Relaxed structures from a DFT study of WO2F2 adsorbed on W(110)

They can include metastable forms and reference structures, such as a clean host or a free molecule. Learned potentials proposed many of the starting structures, and made any amorphous part.

A slab (F2O2W65), relaxed in rev-vdW-DF2 with the first 32 atoms held:
69
Lattice="10.9878 0 0 -3.6626 10.3594 0 0 0 22.5" pbc="T T F"
W 0 0 6
W 2.747 0 6
W 5.494 0 6
W 8.241 0 6
W -0.916 2.59 6
W 1.831 2.59 6
W 4.578 2.59 6
W 7.325 2.59 6
W -1.831 5.18 6
W 0.916 5.18 6
W 3.663 5.18 6
W 6.41 5.18 6
W -2.747 7.769 6
W 0 7.769 6
W 2.747 7.769 6
W 5.494 7.769 6
W 0.916 1.295 8.243
W 3.663 1.295 8.243
W 6.41 1.295 8.243
W 9.156 1.295 8.243
W 0 3.885 8.243
W 2.747 3.885 8.243
W 5.494 3.885 8.243
W 8.241 3.885 8.243
W -0.916 6.475 8.243
W 1.831 6.475 8.243
W 4.578 6.475 8.243
W 7.325 6.475 8.243
W -1.831 9.064 8.243
W 0.916 9.064 8.243
W 3.663 9.064 8.243
W 6.41 9.064 8.243
W 6.431 5.211 10.438
W -0.003 0.007 10.496
W 5.49 0.006 10.509
W 8.229 0.006 10.492
W 1.838 2.588 10.509
W 4.567 2.574 10.496
W 7.321 2.597 10.49
W 10.067 2.59 10.481
W -1.821 5.18 10.49
W 0.925 5.171 10.492
W 3.671 5.178 10.49
W -2.743 7.775 10.494
W 0.008 7.769 10.496
W 2.749 7.765 10.481
W 5.491 7.779 10.49
W -0.922 10.35 10.48
W 0.882 1.276 12.638
W 5.532 3.938 12.643
W 7.318 6.465 12.627
W 0.909 9.027 12.639
W -1.839 9.053 12.641
W 3.654 1.284 12.715
W 9.126 1.294 12.655
W -0.027 3.876 12.652
W 8.255 3.875 12.655
W 1.84 6.446 12.655
W -0.918 6.47 12.659
W 4.565 6.484 12.655
W 3.663 9.036 12.652
W 6.406 9.061 12.659
W 6.429 1.257 12.752
W 2.705 3.891 12.752
O 5.069 1.024 14.33
O 2.939 2.534 14.332
W 4.814 2.921 14.833
F 6.305 2.743 15.966
F 4.153 4.267 15.968

A slab (F2O2W65), relaxed in rev-vdW-DF2 with the first 32 atoms held:
69
Lattice="10.9878 0 0 -3.6626 10.3594 0 0 0 22.5" pbc="T T F"
W 0 0 6
W 2.747 0 6
W 5.494 0 6
W 8.241 0 6
W -0.916 2.59 6
W 1.831 2.59 6
W 4.578 2.59 6
W 7.325 2.59 6
W -1.831 5.18 6
W 0.916 5.18 6
W 3.663 5.18 6
W 6.41 5.18 6
W -2.747 7.769 6
W 0 7.769 6
W 2.747 7.769 6
W 5.494 7.769 6
W 0.916 1.295 8.243
W 3.663 1.295 8.243
W 6.41 1.295 8.243
W 9.156 1.295 8.243
W 0 3.885 8.243
W 2.747 3.885 8.243
W 5.494 3.885 8.243
W 8.241 3.885 8.243
W -0.916 6.475 8.243
W 1.831 6.475 8.243
W 4.578 6.475 8.243
W 7.325 6.475 8.243
W -1.831 9.064 8.243
W 0.916 9.064 8.243
W 3.663 9.064 8.243
W 6.41 9.064 8.243
W 0.008 0.011 10.473
W 2.75 0.003 10.493
W 5.496 0.002 10.493
W 8.247 0.001 10.495
W -0.915 2.594 10.493
W 1.832 2.591 10.496
W 4.591 2.589 10.493
W 7.322 2.589 10.496
W -1.83 5.183 10.493
W 0.911 5.191 10.494
W 3.648 5.159 10.461
W 6.421 5.17 10.499
W -2.748 7.776 10.496
W 0 7.766 10.495
W 2.734 7.777 10.499
W 5.495 7.771 10.476
W 4.558 6.445 12.539
W 0.895 1.266 12.641
W 2.739 3.873 12.625
W 3.672 1.317 12.662
W 6.411 1.305 12.66
W 9.149 1.275 12.661
W 8.303 3.845 12.65
W 0.017 3.901 12.663
W 5.523 3.917 12.731
W 7.372 6.431 12.726
W -0.907 6.479 12.66
W 1.85 6.511 12.731
W 6.37 9.008 12.735
W -1.847 9.05 12.661
W 0.858 9.109 12.65
W 3.605 9.094 12.726
O 5.828 5.741 14.084
O 3.47 7.409 14.084
W 5.423 7.671 14.758
F 6.866 7.424 15.937
F 4.708 8.952 15.936

A slab (F2O2W65), relaxed in rev-vdW-DF2 with the first 32 atoms held:
69
Lattice="10.9878 0 0 -3.6626 10.3594 0 0 0 22.5" pbc="T T F"
W 0 0 6
W 2.747 0 6
W 5.494 0 6
W 8.241 0 6
W -0.916 2.59 6
W 1.831 2.59 6
W 4.578 2.59 6
W 7.325 2.59 6
W -1.831 5.18 6
W 0.916 5.18 6
W 3.663 5.18 6
W 6.41 5.18 6
W -2.747 7.769 6
W 0 7.769 6
W 2.747 7.769 6
W 5.494 7.769 6
W 0.916 1.295 8.243
W 3.663 1.295 8.243
W 6.41 1.295 8.243
W 9.156 1.295 8.243
W 0 3.885 8.243
W 2.747 3.885 8.243
W 5.494 3.885 8.243
W 8.241 3.885 8.243
W -0.916 6.475 8.243
W 1.831 6.475 8.243
W 4.578 6.475 8.243
W 7.325 6.475 8.243
W -1.831 9.064 8.243
W 0.916 9.064 8.243
W 3.663 9.064 8.243
W 6.41 9.064 8.243
W 8.232 0.005 10.506
W 1.825 2.589 10.483
W 4.562 2.571 10.465
W 7.304 2.587 10.507
W 10.061 2.588 10.495
W -1.815 5.199 10.465
W 0.922 5.181 10.483
W 3.674 5.181 10.495
W 6.431 5.182 10.508
W -2.741 7.772 10.484
W 0.005 7.774 10.496
W 2.75 7.775 10.486
W 5.503 7.764 10.506
W -0.921 10.355 10.496
W 1.825 10.357 10.484
W 7.322 10.354 10.486
W 3.671 1.303 12.637
W -0.923 6.467 12.637
W 0.908 1.287 12.652
W 6.406 1.339 12.727
W 9.217 1.272 12.695
W 0.045 3.892 12.661
W 2.703 3.877 12.661
W 5.38 3.853 12.71
W 8.358 3.917 12.713
W 7.331 6.433 12.725
W 1.839 6.482 12.652
W 4.517 6.497 12.695
W -1.845 9.048 12.651
W 0.929 9.081 12.651
W 3.671 9.056 12.652
W 6.4 9.073 12.652
O 7.869 2.206 13.976
O 5.859 5.559 13.979
W 6.88 3.905 14.862
F 6.797 2.577 16.188
F 7.006 5.263 16.157

A slab (F2O2W65), relaxed in rev-vdW-DF2 with the first 32 atoms held:
69
Lattice="10.9878 0 0 -3.6626 10.3594 0 0 0 22.5" pbc="T T F"
W 0 0 6
W 2.747 0 6
W 5.494 0 6
W 8.241 0 6
W -0.916 2.59 6
W 1.831 2.59 6
W 4.578 2.59 6
W 7.325 2.59 6
W -1.831 5.18 6
W 0.916 5.18 6
W 3.663 5.18 6
W 6.41 5.18 6
W -2.747 7.769 6
W 0 7.769 6
W 2.747 7.769 6
W 5.494 7.769 6
W 0.916 1.295 8.243
W 3.663 1.295 8.243
W 6.41 1.295 8.243
W 9.156 1.295 8.243
W 0 3.885 8.243
W 2.747 3.885 8.243
W 5.494 3.885 8.243
W 8.241 3.885 8.243
W -0.916 6.475 8.243
W 1.831 6.475 8.243
W 4.578 6.475 8.243
W 7.325 6.475 8.243
W -1.831 9.064 8.243
W 0.916 9.064 8.243
W 3.663 9.064 8.243
W 6.41 9.064 8.243
W 3.647 5.143 10.449
W -0.003 0.013 10.494
W 2.756 0.006 10.492
W 1.82 2.584 10.496
W 4.589 2.579 10.496
W 7.312 2.592 10.503
W 10.063 2.593 10.485
W 0.905 5.183 10.467
W 6.393 5.174 10.518
W 9.144 5.187 10.478
W -2.745 7.795 10.476
W 0.008 7.773 10.474
W 2.756 7.768 10.479
W 5.517 7.775 10.494
W 4.593 10.345 10.515
W 1.845 10.356 10.494
W 0.912 1.293 12.648
W -0.016 3.892 12.646
W 2.696 3.862 12.603
W 8.248 3.871 12.645
W 4.491 6.44 12.626
W -0.88 6.483 12.63
W 1.804 6.482 12.636
W -1.803 9.091 12.618
W 3.685 1.304 12.655
W 6.412 1.295 12.669
W 9.15 1.312 12.662
W 7.461 6.49 12.741
W 3.676 9.043 12.699
W 0.945 9.072 12.65
W 5.498 3.902 12.78
W 6.395 9.094 12.812
O 4.99 5.321 14.297
O 7.285 6.488 14.709
W 5.586 7.221 14.782
F 6.576 9.018 14.98
F 4.314 7.713 16.087

A slab (F2O2W65), relaxed in rev-vdW-DF2 with the first 32 atoms held:
69
Lattice="10.9878 0 0 -3.6626 10.3594 0 0 0 22.5" pbc="T T F"
W 0 0 6
W 2.747 0 6
W 5.494 0 6
W 8.241 0 6
W -0.916 2.59 6
W 1.831 2.59 6
W 4.578 2.59 6
W 7.325 2.59 6
W -1.831 5.18 6
W 0.916 5.18 6
W 3.663 5.18 6
W 6.41 5.18 6
W -2.747 7.769 6
W 0 7.769 6
W 2.747 7.769 6
W 5.494 7.769 6
W 0.916 1.295 8.243
W 3.663 1.295 8.243
W 6.41 1.295 8.243
W 9.156 1.295 8.243
W 0 3.885 8.243
W 2.747 3.885 8.243
W 5.494 3.885 8.243
W 8.241 3.885 8.243
W -0.916 6.475 8.243
W 1.831 6.475 8.243
W 4.578 6.475 8.243
W 7.325 6.475 8.243
W -1.831 9.064 8.243
W 0.916 9.064 8.243
W 3.663 9.064 8.243
W 6.41 9.064 8.243
W -0.005 0.012 10.493
W 8.242 0.003 10.493
W 1.819 2.597 10.499
W 4.579 2.591 10.477
W 7.324 2.596 10.496
W 10.072 2.586 10.495
W -1.828 5.182 10.493
W 0.918 5.182 10.493
W 3.669 5.181 10.496
W 6.418 5.191 10.473
W -2.746 7.77 10.496
W 0.013 7.769 10.493
W 2.744 7.768 10.495
W 5.495 7.774 10.493
W -0.93 10.338 10.461
W 1.843 10.35 10.499
W 3.642 1.265 12.538
W 7.305 6.446 12.641
W -1.839 9.053 12.625
W 0.935 1.332 12.731
W 6.456 1.251 12.726
W 9.165 1.299 12.66
W 5.454 3.828 12.737
W -0.057 3.929 12.65
W 2.69 3.914 12.726
W 8.225 3.87 12.66
W -0.906 6.496 12.662
W 1.833 6.484 12.66
W 4.57 6.454 12.661
W 3.724 9.025 12.65
W 0.945 9.095 12.732
W 6.427 9.08 12.663
O 4.91 0.558 14.083
O 2.554 2.227 14.082
W 4.507 2.488 14.758
F 5.952 2.24 15.936
F 3.79 3.761 15.941
